Relaxed structures: BaCaIn2Al2Te8

Biaxial strain was applied to BaCaIn2Al2Te8 in the (001) plane. Positive strain is tensile. The atoms and the rest of the lattice relaxed, so that the only stress is the imposed one.

BaCaIn2Al2Te8 (P422), relaxed in rSCAN (VASP):
{"group": "P422", "cell": {"a": 8.458, "c": 7.049}, "sites": [["Al", "2e", 0, 0.5, 0], ["Ba", "1c", 0.5, 0.5, 0], ["Ca", "1a", 0, 0, 0], ["In", "2f", 0, 0.5, 0.5], ["Te", "8p", 0.1662, 0.3177, 0.2309]]}

BaCaIn2Al2Te8 (P422), relaxed in OFR2 (VASP):
{"group": "P422", "cell": {"a": 8.293, "c": 6.977}, "sites": [["Al", "2e", 0, 0.5, 0], ["Ba", "1c", 0.5, 0.5, 0], ["Ca", "1a", 0, 0, 0], ["In", "2f", 0, 0.5, 0.5], ["Te", "8p", 0.1697, 0.3137, 0.232]]}

BaCaIn2Al2Te8 (P422), -1% biaxial strain in the (001) plane, relaxed in r2SCAN (our DFT code):
{"group": "P422", "cell": {"a": 8.366, "c": 7.075}, "sites": [["Al", "2e", 0, 0.5, 0], ["Ba", "1c", 0.5, 0.5, 0], ["Ca", "1a", 0, 0, 0], ["In", "2f", 0, 0.5, 0.5], ["Te", "8p", 0.1672, 0.3163, 0.2317]]}

BaCaIn2Al2Te8 (P422), -1% biaxial strain in the (001) plane, relaxed in PBEsol (our DFT code):
{"group": "P422", "cell": {"a": 8.179, "c": 6.977}, "sites": [["Al", "2e", 0, 0.5, 0], ["Ba", "1c", 0.5, 0.5, 0], ["Ca", "1a", 0, 0, 0], ["In", "2f", 0, 0.5, 0.5], ["Te", "8p", 0.1723, 0.3104, 0.2322]]}

BaCaIn2Al2Te8 (P422), -2% biaxial strain in the (001) plane, relaxed in r2SCAN (our DFT code):
{"group": "P422", "cell": {"a": 8.281, "c": 7.104}, "sites": [["Al", "2e", 0, 0.5, 0], ["Ba", "1c", 0.5, 0.5, 0], ["Ca", "1a", 0, 0, 0], ["In", "2f", 0, 0.5, 0.5], ["Te", "8p", 0.1682, 0.3152, 0.2321]]}

BaCaIn2Al2Te8 (P422), -2% biaxial strain in the (001) plane, relaxed in PBEsol (our DFT code):
{"group": "P422", "cell": {"a": 8.096, "c": 7.009}, "sites": [["Al", "2e", 0, 0.5, 0], ["Ba", "1c", 0.5, 0.5, 0], ["Ca", "1a", 0, 0, 0], ["In", "2f", 0, 0.5, 0.5], ["Te", "8p", 0.1734, 0.3092, 0.2328]]}

BaCaIn2Al2Te8 (P422), -2% biaxial strain in the (001) plane, relaxed in OFR2 (VASP):
{"group": "P422", "cell": {"a": 8.127, "c": 7.039}, "sites": [["Al", "2e", 0, 0.5, 0], ["Ba", "1c", 0.5, 0.5, 0], ["Ca", "1a", 0, 0, 0], ["In", "2f", 0, 0.5, 0.5], ["Te", "8p", 0.1717, 0.3114, 0.233]]}

BaCaIn2Al2Te8 (P422), -3% biaxial strain in the (001) plane, relaxed in r2SCAN (our DFT code):
{"group": "P422", "cell": {"a": 8.197, "c": 7.134}, "sites": [["Al", "2e", 0, 0.5, 0], ["Ba", "1c", 0.5, 0.5, 0], ["Ca", "1a", 0, 0, 0], ["In", "2f", 0, 0.5, 0.5], ["Te", "8p", 0.1693, 0.314, 0.2326]]}

BaCaIn2Al2Te8 (P422), -3% biaxial strain in the (001) plane, relaxed in PBEsol (our DFT code):
{"group": "P422", "cell": {"a": 8.014, "c": 7.041}, "sites": [["Al", "2e", 0, 0.5, 0], ["Ba", "1c", 0.5, 0.5, 0], ["Ca", "1a", 0, 0, 0], ["In", "2f", 0, 0.5, 0.5], ["Te", "8p", 0.1744, 0.308, 0.2334]]}

BaCaIn2Al2Te8 (P422), -3% biaxial strain in the (001) plane, relaxed in rSCAN (VASP):
{"group": "P422", "cell": {"a": 8.205, "c": 7.132}, "sites": [["Al", "2e", 0, 0.5, 0], ["Ba", "1c", 0.5, 0.5, 0], ["Ca", "1a", 0, 0, 0], ["In", "2f", 0, 0.5, 0.5], ["Te", "8p", 0.1692, 0.3142, 0.2323]]}

BaCaIn2Al2Te8 (P422), -3% biaxial strain in the (001) plane, relaxed in OFR2 (VASP):
{"group": "P422", "cell": {"a": 8.044, "c": 7.071}, "sites": [["Al", "2e", 0, 0.5, 0], ["Ba", "1c", 0.5, 0.5, 0], ["Ca", "1a", 0, 0, 0], ["In", "2f", 0, 0.5, 0.5], ["Te", "8p", 0.1727, 0.3103, 0.2336]]}

BaCaIn2Al2Te8 (P422), -3% biaxial strain in the (001) plane, other dimensions held, relaxed in r2SCAN (our DFT code):
{"group": "P422", "cell": {"a": 8.197, "c": 7.047}, "sites": [["Al", "2e", 0, 0.5, 0], ["Ba", "1c", 0.5, 0.5, 0], ["Ca", "1a", 0, 0, 0], ["In", "2f", 0, 0.5, 0.5], ["Te", "8p", 0.17, 0.3131, 0.2333]]}

BaCaIn2Al2Te8 (P422), -3% biaxial strain in the (001) plane, other dimensions held, relaxed in PBEsol (our DFT code):
{"group": "P422", "cell": {"a": 8.014, "c": 6.947}, "sites": [["Al", "2e", 0, 0.5, 0], ["Ba", "1c", 0.5, 0.5, 0], ["Ca", "1a", 0, 0, 0], ["In", "2f", 0, 0.5, 0.5], ["Te", "8p", 0.1753, 0.307, 0.2343]]}

BaCaIn2Al2Te8 (P422), -3% biaxial strain in the (001) plane, other dimensions held, relaxed in OFR2 (VASP):
{"group": "P422", "cell": {"a": 8.044, "c": 6.977}, "sites": [["Al", "2e", 0, 0.5, 0], ["Ba", "1c", 0.5, 0.5, 0], ["Ca", "1a", 0, 0, 0], ["In", "2f", 0, 0.5, 0.5], ["Te", "8p", 0.1736, 0.3093, 0.2344]]}
